Relaxed structures: Fd-3m LaRh2(110) on Fm-3m Au(111)

2 cells of LaRh2(110) on 11 of Au(111), with [001] along [2-31]; the film is strained by +2.1% and −4.2% in the plane and +1.1% along its normal. The learned potential PET-MAD placed the film on the substrate, for up to three pairs of terminations. DFT then relaxed up to 6 Å on each side of the interface, with the rest of the substrate held and the rest of the film rigid, and the same atoms of each slab alone.

The interface (55 Au, 20 La and 40 Rh atoms), relaxed in r2SCAN+rVV10:
115
Lattice="-1.4537 7.5535 0 -10.1757 -2.5178 0 0 0 38.4" pbc="T T F"
Au -10.174 -0.842 7.108
Au -7.267 -0.842 7.108
Au -4.36 -0.842 7.108
Au -8.721 1.676 7.108
Au -5.813 1.676 7.108
Au -2.906 1.676 7.108
Au -10.174 4.194 7.108
Au -7.267 4.194 7.108
Au -4.36 4.194 7.108
Au -1.452 4.194 7.108
Au -2.906 6.712 7.108
Au -8.722 -0.004 9.536
Au -5.814 -0.004 9.536
Au -2.907 -0.004 9.536
Au -10.176 2.514 9.536
Au -7.268 2.514 9.536
Au -4.361 2.514 9.536
Au -1.454 2.514 9.536
Au -8.722 5.032 9.536
Au -5.814 5.032 9.536
Au -2.907 5.032 9.536
Au -1.454 7.549 9.536
Au -8.722 -1.679 11.907
Au -10.176 0.839 11.907
Au -7.268 0.839 11.907
Au -4.361 0.839 11.907
Au -1.454 0.839 11.907
Au -8.722 3.357 11.907
Au -5.815 3.357 11.907
Au -2.907 3.357 11.907
Au -7.268 5.875 11.907
Au -4.361 5.875 11.907
Au -1.454 5.875 11.907
Au -4.46 -0.847 14.218
Au -10.116 4.154 14.177
Au -1.434 4.219 14.245
Au -2.932 6.702 14.15
Au -10.2 -0.803 14.266
Au -7.287 -0.731 14.307
Au -8.701 1.708 14.312
Au -5.778 1.702 14.278
Au -7.155 4.191 14.303
Au -2.914 1.693 14.364
Au -4.323 4.246 14.718
Au -11.591 4.871 16.362
Au -8.717 5.091 16.434
Au -4.421 6.7 16.473
Au -9.662 0.479 16.664
Au -4.491 1.675 16.733
Au -7.291 2.537 16.651
Au -2.316 3.715 16.733
Au -6.757 -0.088 17.57
Au -5.1 4.347 17.615
Au -10.114 3.042 17.699
Au -1.76 1.189 17.809
La -9.153 -1.477 19.128
Rh -8.455 1.461 19.113
La -2.645 5.776 19.101
Rh -5.933 2.128 19.187
Rh -3.409 2.797 19.191
Rh -0.837 3.385 19.222
La -7.702 4.451 19.24
La -4.192 -0.258 19.256
Rh -6.853 -0.035 20.565
Rh -1.788 1.244 20.59
Rh -10.067 3.024 20.553
Rh -5.021 4.319 20.561
Rh -1.566 7.167 21.811
Rh -9.202 5.279 21.887
Rh -6.661 5.911 21.884
Rh -4.11 6.54 21.889
La -9.556 0.215 21.959
La -4.463 1.513 21.997
La -7.402 2.754 21.997
La -2.309 4.061 21.952
Rh -6.849 -0.066 23.248
Rh -10.108 3.073 23.238
Rh -5.017 4.333 23.246
Rh -1.747 1.189 23.251
La -9.23 -1.629 24.637
La -4.143 -0.37 24.637
Rh -8.475 1.505 24.635
Rh -5.927 2.13 24.638
Rh -3.387 2.764 24.635
Rh -0.839 3.389 24.638
La -7.715 4.634 24.638
La -2.627 5.893 24.638
Rh -6.838 -0.069 26.001
Rh -1.75 1.19 26.001
Rh -10.11 3.078 26
Rh -5.022 4.337 26
La -9.525 0.169 27.418
La -4.437 1.428 27.418
La -7.432 2.835 27.419
La -2.344 4.094 27.419
Rh -9.203 5.281 27.436
Rh -6.661 5.904 27.396
Rh -4.115 6.54 27.436
Rh -1.573 7.163 27.396
Rh -6.826 -0.117 28.708
Rh -1.738 1.142 28.708
Rh -10.121 3.124 28.708
Rh -5.034 4.383 28.708
Rh -8.48 1.497 29.972
Rh -5.934 2.133 29.961
Rh -3.392 2.756 29.972
Rh -0.846 3.392 29.961
La -9.259 -1.456 30.526
La -4.171 -0.197 30.526
La -7.69 4.459 30.526
La -2.602 5.718 30.526
Rh -6.792 -0.125 31.246
Rh -1.704 1.133 31.246
Rh -10.151 3.138 31.248
Rh -5.063 4.397 31.248

The strained slab of Fd-3m LaRh2(110) alone (20 La and 40 Rh atoms), relaxed in r2SCAN+rVV10:
60
Lattice="-1.4537 7.5535 0 -10.1757 -2.5178 0 0 0 25.6" pbc="T T F"
La -9.511 -1.363 6.771
La -4.417 -0.082 6.755
La -7.85 4.352 6.819
La -2.77 5.594 6.806
Rh -8.757 1.218 6.947
Rh -3.668 2.472 6.939
Rh -6.301 2.255 7.106
Rh -1.214 3.524 7.102
Rh -10.091 3.132 8.145
Rh -5.005 4.387 8.145
Rh -6.91 -0.131 8.153
Rh -1.816 1.131 8.151
Rh -6.636 5.94 9.423
Rh -1.549 7.197 9.427
Rh -9.178 5.272 9.511
Rh -4.091 6.532 9.505
La -9.544 0.226 9.648
La -4.455 1.481 9.648
La -7.405 2.789 9.677
La -2.319 4.051 9.677
Rh -6.823 -0.082 10.878
Rh -1.736 1.177 10.877
Rh -10.113 3.099 10.881
Rh -5.025 4.36 10.88
La -9.22 -1.625 12.28
La -4.132 -0.366 12.28
Rh -8.464 1.509 12.278
Rh -5.917 2.134 12.28
Rh -3.376 2.768 12.278
Rh -0.829 3.393 12.28
La -7.705 4.638 12.28
La -2.617 5.897 12.28
Rh -6.828 -0.065 13.644
Rh -1.74 1.194 13.644
Rh -10.1 3.083 13.643
Rh -5.012 4.342 13.643
Rh -6.65 5.909 15.039
Rh -1.563 7.168 15.039
La -9.514 0.173 15.061
La -4.426 1.432 15.061
La -7.422 2.84 15.061
La -2.334 4.099 15.061
Rh -9.193 5.286 15.079
Rh -4.105 6.545 15.079
Rh -6.816 -0.113 16.351
Rh -1.728 1.146 16.351
Rh -10.111 3.128 16.351
Rh -5.023 4.387 16.351
Rh -8.469 1.501 17.615
Rh -5.923 2.137 17.604
Rh -3.381 2.76 17.615
Rh -0.835 3.396 17.604
La -9.249 -1.452 18.168
La -4.161 -0.193 18.168
La -7.68 4.463 18.169
La -2.592 5.722 18.169
Rh -6.781 -0.121 18.889
Rh -1.693 1.138 18.889
Rh -10.14 3.142 18.891
Rh -5.052 4.401 18.891

The interface (55 Au, 20 La and 40 Rh atoms), relaxed in r2SCAN+rVV10:
115
Lattice="-1.4537 7.5535 0 -10.1757 -2.5178 0 0 0 38.4" pbc="T T F"
Au -10.174 -0.842 6.98
Au -7.267 -0.842 6.98
Au -4.36 -0.842 6.98
Au -8.721 1.676 6.98
Au -5.813 1.676 6.98
Au -2.906 1.676 6.98
Au -10.174 4.194 6.98
Au -7.267 4.194 6.98
Au -4.36 4.194 6.98
Au -1.452 4.194 6.98
Au -2.906 6.712 6.98
Au -8.722 -0.004 9.408
Au -5.814 -0.004 9.408
Au -2.907 -0.004 9.408
Au -10.176 2.514 9.408
Au -7.268 2.514 9.408
Au -4.361 2.514 9.408
Au -1.454 2.514 9.408
Au -8.722 5.032 9.408
Au -5.814 5.032 9.408
Au -2.907 5.032 9.408
Au -1.454 7.549 9.408
Au -8.722 -1.679 11.779
Au -10.176 0.839 11.779
Au -7.268 0.839 11.779
Au -4.361 0.839 11.779
Au -1.454 0.839 11.779
Au -8.722 3.357 11.779
Au -5.815 3.357 11.779
Au -2.907 3.357 11.779
Au -7.268 5.875 11.779
Au -4.361 5.875 11.779
Au -1.454 5.875 11.779
Au -5.734 1.648 13.981
Au -7.378 -0.797 14.118
Au -2.828 1.575 14.073
Au -8.766 1.801 14.08
Au -10.178 -0.897 14.172
Au -4.276 -0.897 14.242
Au -4.369 4.145 14.228
Au -10.229 4.204 14.18
Au -1.461 4.174 14.235
Au -7.336 4.373 14.204
Au -2.909 6.623 14.231
Au -6.976 2.53 16.222
Au -5.92 0.033 16.316
Au -8.953 0.439 16.441
Au -4.133 2.134 16.412
Au -1.435 2.352 16.487
Au -9.159 3.897 16.715
Au -3.247 4.929 16.688
Au -1.55 7.178 16.661
Au -6.09 5.283 16.833
Au -2.671 0.067 17.78
Au -7.562 -1.246 18.038
Rh -10.773 1.954 18.012
Rh -5.616 3.104 18.387
La -8.195 1.865 19.174
Rh -2.34 6.084 19.167
La -10.31 -0.992 19.278
La -3.023 3.066 19.267
La -5.217 0.286 19.402
Rh -9.986 4.164 19.46
Rh -7.382 4.776 19.457
Rh -4.852 5.432 19.477
Rh -10.936 1.983 20.704
Rh -7.593 -1.204 20.834
Rh -2.468 0.059 20.762
Rh -5.779 3.292 20.914
Rh -9.248 0.446 22.029
Rh -6.703 1.054 22.11
Rh -4.138 1.653 22.092
Rh -1.604 2.304 22.085
La -8.522 3.505 22.125
La -11.445 4.842 22.124
La -3.399 4.802 22.131
La -6.358 6.082 22.178
Rh -10.895 2.01 23.431
Rh -7.628 -1.135 23.497
Rh -2.495 0.109 23.48
Rh -5.781 3.231 23.516
Rh -7.421 4.821 24.849
Rh -2.333 6.08 24.849
La -10.299 -0.857 24.851
La -5.211 0.402 24.851
La -8.18 1.692 24.851
La -3.092 2.951 24.851
Rh -9.968 4.196 24.851
Rh -4.88 5.455 24.851
Rh -7.615 -1.142 26.22
Rh -2.527 0.117 26.22
Rh -10.866 1.964 26.177
Rh -5.778 3.223 26.177
La -11.471 4.855 27.527
La -6.383 6.114 27.527
Rh -9.225 0.435 27.639
Rh -6.692 1.049 27.65
Rh -4.137 1.694 27.639
Rh -1.604 2.308 27.65
La -8.478 3.482 27.594
La -3.39 4.74 27.594
Rh -10.885 2 28.854
Rh -5.797 3.259 28.854
Rh -7.589 -1.109 28.985
Rh -2.501 0.15 28.985
Rh -9.941 4.19 30.093
Rh -4.853 5.449 30.093
Rh -7.413 4.854 30.18
Rh -2.325 6.113 30.18
La -10.145 -0.993 30.397
La -5.057 0.266 30.397
La -8.143 1.99 30.684
La -3.055 3.249 30.684
Rh -10.755 1.836 31.384
Rh -5.667 3.095 31.384

The strained slab of Fd-3m LaRh2(110) alone (20 La and 40 Rh atoms), relaxed in r2SCAN+rVV10:
60
Lattice="-1.4537 7.5535 0 -10.1757 -2.5178 0 0 0 26.88" pbc="T T F"
Rh -10.632 1.863 6.856
Rh -5.545 3.121 6.856
La -8.14 1.994 7.589
La -3.052 3.251 7.593
La -10.17 -0.962 7.978
La -5.083 0.297 7.978
Rh -7.386 4.79 8.088
Rh -2.298 6.049 8.088
Rh -4.842 5.427 8.25
Rh -9.93 4.168 8.25
Rh -7.556 -1.134 9.312
Rh -2.468 0.125 9.312
Rh -10.865 1.933 9.426
Rh -5.777 3.192 9.426
Rh -9.214 0.385 10.651
Rh -6.675 1.02 10.676
Rh -4.126 1.644 10.651
Rh -1.587 2.279 10.676
La -8.474 3.463 10.726
La -3.387 4.723 10.727
La -11.436 4.795 10.758
La -6.348 6.053 10.758
Rh -7.585 -1.167 12.065
Rh -2.498 0.092 12.065
Rh -10.858 1.952 12.08
Rh -5.77 3.211 12.08
La -10.278 -0.889 13.449
La -5.19 0.37 13.449
La -8.159 1.66 13.45
La -3.071 2.919 13.45
Rh -9.947 4.165 13.45
Rh -7.399 4.79 13.447
Rh -4.859 5.423 13.45
Rh -2.311 6.049 13.447
Rh -7.594 -1.173 14.818
Rh -2.506 0.086 14.818
Rh -10.845 1.933 14.775
Rh -5.757 3.192 14.775
La -11.449 4.823 16.125
La -6.361 6.082 16.125
Rh -9.203 0.403 16.238
Rh -6.671 1.017 16.248
Rh -4.115 1.662 16.238
Rh -1.583 2.276 16.248
La -8.456 3.45 16.192
La -3.368 4.709 16.192
Rh -10.864 1.968 17.452
Rh -5.776 3.227 17.452
Rh -7.568 -1.14 17.583
Rh -2.48 0.119 17.583
Rh -9.92 4.158 18.692
Rh -4.832 5.417 18.692
Rh -7.392 4.823 18.778
Rh -2.304 6.082 18.778
La -10.123 -1.024 18.996
La -5.035 0.235 18.996
La -8.122 1.958 19.282
La -3.034 3.217 19.282
Rh -10.733 1.805 19.982
Rh -5.646 3.064 19.982

The interface (55 Au, 20 La and 40 Rh atoms), relaxed in r2SCAN+rVV10:
115
Lattice="-1.4537 7.5535 0 -10.1757 -2.5178 0 0 0 38.4" pbc="T T F"
Au -10.174 -0.842 7.259
Au -7.267 -0.842 7.259
Au -4.36 -0.842 7.259
Au -8.721 1.676 7.259
Au -5.813 1.676 7.259
Au -2.906 1.676 7.259
Au -10.174 4.194 7.259
Au -7.267 4.194 7.259
Au -4.36 4.194 7.259
Au -1.452 4.194 7.259
Au -2.906 6.712 7.259
Au -8.722 -0.004 9.687
Au -5.814 -0.004 9.687
Au -2.907 -0.004 9.687
Au -10.176 2.514 9.687
Au -7.268 2.514 9.687
Au -4.361 2.514 9.687
Au -1.454 2.514 9.687
Au -8.722 5.032 9.687
Au -5.814 5.032 9.687
Au -2.907 5.032 9.687
Au -1.454 7.549 9.687
Au -8.722 -1.679 12.058
Au -10.176 0.839 12.058
Au -7.268 0.839 12.058
Au -4.361 0.839 12.058
Au -1.454 0.839 12.058
Au -8.722 3.357 12.058
Au -5.815 3.357 12.058
Au -2.907 3.357 12.058
Au -7.268 5.875 12.058
Au -4.361 5.875 12.058
Au -1.454 5.875 12.058
Au -8.743 1.694 14.346
Au -7.238 -0.847 14.403
Au -4.315 -0.811 14.419
Au -5.769 1.682 14.396
Au -10.152 4.225 14.448
Au -4.427 4.164 14.413
Au -1.452 4.165 14.413
Au -7.278 4.259 14.438
Au -2.853 6.709 14.368
Au -10.236 -0.87 14.489
Au -2.906 1.766 14.507
Au -8.664 0.056 16.628
Au -7.292 2.502 16.626
Au -3.037 4.94 16.645
Au -2.692 0.029 16.675
Au -5.745 0.128 16.792
Au -10.201 2.411 16.772
Au -5.861 5.195 16.913
Au -11.524 4.904 16.967
Au -8.686 5.063 17.05
Au -1.361 2.43 17.411
Au -4.425 2.628 17.396
Rh -3.987 0.336 18.917
Rh -6.936 3.625 18.942
Rh -1.747 4.817 18.908
Rh -8.931 -1.049 18.954
La -6.205 -1.057 19.771
La -9.681 3.636 19.756
La -4.591 4.961 19.797
La -1.119 0.168 19.859
Rh -2.862 2.572 19.971
Rh -10.5 0.582 20.241
Rh -7.941 1.293 20.206
Rh -5.395 2.028 20.273
Rh -3.745 0.355 21.515
Rh -7.092 3.548 21.55
Rh -1.975 4.773 21.516
Rh -8.819 -0.923 21.563
La -6.465 0.644 22.805
La -1.391 1.902 22.805
La -9.432 1.976 22.801
La -4.341 3.252 22.801
Rh -11.22 4.443 22.79
Rh -6.133 5.729 22.782
Rh -3.588 6.345 22.835
Rh -8.678 5.086 22.861
Rh -8.859 -0.893 24.217
Rh -3.771 0.366 24.217
Rh -7.041 3.513 24.218
Rh -1.953 4.772 24.218
La -6.162 -1.194 25.581
La -1.074 0.064 25.581
Rh -10.494 0.68 25.579
Rh -7.947 1.306 25.582
Rh -5.406 1.939 25.579
Rh -2.859 2.565 25.582
La -9.735 3.81 25.582
La -4.647 5.069 25.582
Rh -8.841 -0.919 26.954
Rh -3.753 0.34 26.954
Rh -7.058 3.535 26.957
Rh -1.97 4.794 26.957
La -6.454 0.649 28.22
La -1.366 1.908 28.22
La -9.446 1.961 28.219
La -4.358 3.22 28.219
Rh -11.217 4.455 28.38
Rh -8.674 5.087 28.4
Rh -6.129 5.714 28.38
Rh -3.586 6.346 28.4
Rh -8.881 -0.917 29.7
Rh -3.794 0.342 29.7
Rh -7.014 3.533 29.698
Rh -1.926 4.792 29.698
Rh -7.914 1.295 30.789
Rh -2.826 2.554 30.789
Rh -10.466 0.705 30.923
Rh -5.379 1.964 30.923
La -6.231 -0.902 31.094
La -1.143 0.357 31.094
La -9.637 3.548 31.067
La -4.549 4.807 31.067

The strained slab of Fd-3m LaRh2(110) alone (20 La and 40 Rh atoms), relaxed in r2SCAN+rVV10:
60
Lattice="-1.4537 7.5535 0 -10.1757 -2.5178 0 0 0 25.6" pbc="T T F"
Rh -8.766 -0.932 6.715
Rh -3.677 0.325 6.716
Rh -7.135 3.55 6.713
Rh -2.044 4.811 6.713
La -6.182 -1.055 7.54
La -1.093 0.205 7.54
La -9.722 3.665 7.525
La -4.635 4.928 7.536
Rh -10.497 0.678 7.969
Rh -5.408 1.937 7.968
Rh -7.952 1.31 8.08
Rh -2.865 2.569 8.079
Rh -8.857 -0.949 9.29
Rh -3.769 0.311 9.29
Rh -7.046 3.569 9.289
Rh -1.958 4.828 9.289
La -6.471 0.642 10.572
La -1.383 1.901 10.572
La -9.431 1.981 10.571
La -4.343 3.238 10.572
Rh -11.222 4.458 10.574
Rh -8.678 5.087 10.59
Rh -6.134 5.717 10.575
Rh -3.59 6.346 10.591
Rh -8.859 -0.891 11.984
Rh -3.771 0.368 11.984
Rh -7.041 3.515 11.984
Rh -1.953 4.774 11.984
La -6.162 -1.193 13.348
La -1.074 0.066 13.348
Rh -10.494 0.682 13.345
Rh -7.947 1.308 13.348
Rh -5.406 1.941 13.345
Rh -2.859 2.567 13.348
La -9.735 3.812 13.348
La -4.647 5.071 13.348
Rh -8.841 -0.917 14.721
Rh -3.753 0.342 14.721
Rh -7.058 3.537 14.724
Rh -1.97 4.796 14.724
La -6.454 0.651 15.987
La -1.366 1.91 15.987
La -9.446 1.963 15.985
La -4.358 3.222 15.985
Rh -11.217 4.457 16.146
Rh -6.129 5.716 16.146
Rh -8.674 5.089 16.166
Rh -3.586 6.348 16.166
Rh -8.881 -0.915 17.467
Rh -3.794 0.344 17.467
Rh -7.014 3.535 17.464
Rh -1.926 4.794 17.464
Rh -7.914 1.297 18.556
Rh -2.826 2.556 18.556
Rh -10.466 0.707 18.69
Rh -5.379 1.966 18.69
La -9.637 3.55 18.834
La -4.549 4.809 18.834
La -6.231 -0.9 18.861
La -1.143 0.359 18.861
